Relaxed point defects in Zr3TaN4 (R-3m)

Each is one defect in a periodic cell, named by the atoms that it adds and removes. Nearby atoms may have rearranged, and its site needn't be the most stable one. Unless it was free, the lattice is the bulk crystal's, which may come from another functional.

One interstitial H atom (HN28Ta7Zr21), relaxed in r2SCAN with the lattice free:
57
Lattice="-8.0393 -2.7849 0 6.4315 -5.5698 0 -19.2944 3.7132 10.4663" pbc="T T T"
N -1.606 -0.928 1.214
N -4.824 -6.518 1.325
N -1.612 -6.508 1.325
N -6.447 -3.701 1.325
N -3.195 -3.704 1.325
N -0.005 -3.702 1.325
N -4.81 -0.927 1.325
Zr -4.822 -4.641 2.604
Zr -1.614 -4.639 2.639
Zr -6.428 -1.864 2.639
Zr -12.855 -1.85 2.639
Zr -8.039 -4.636 2.657
Zr -9.649 -1.86 2.657
Zr -3.209 -1.857 2.657
H -9.646 -3.713 3.327
N -6.469 -5.571 3.968
N -4.803 -2.75 3.968
N -9.625 -0.033 3.968
N -6.43 0.001 3.969
N -9.68 -5.712 4.076
N -11.36 -2.683 4.076
N -7.897 -2.742 4.076
Ta -9.646 -3.713 5.109
Ta -6.273 -3.764 5.221
Ta -11.287 -0.766 5.221
Ta -9.769 1.747 5.221
Ta -12.922 -3.696 5.254
Ta -14.454 -0.988 5.254
Ta -7.993 -0.884 5.254
N -14.47 -4.695 6.434
N -11.236 -4.655 6.368
N -9.666 -1.864 6.368
N -16.123 -1.828 6.434
N -12.814 -1.83 6.434
N -14.466 0.951 6.368
N -11.253 0.929 6.598
Zr -17.683 -2.81 7.786
Zr -14.469 -2.784 7.755
Zr -11.258 -2.785 7.766
Zr -8.036 -2.78 7.766
Zr -19.271 0.015 7.786
Zr -16.074 -0.003 7.766
Zr -12.885 0.012 7.786
N -19.293 -3.706 9.102
N -16.079 -3.705 9.104
N -20.895 -0.931 9.102
N -17.69 -0.931 9.102
N -14.461 -0.93 9.104
N -19.299 1.851 9.104
N -16.077 1.857 9.09
Zr -22.519 -1.857 10.448
Zr -12.843 -1.867 10.429
Zr -16.077 -1.835 10.429
Zr -24.11 0.92 10.448
Zr -20.919 0.919 10.429
Zr -17.681 0.939 10.448
Zr -19.293 -1.856 10.451
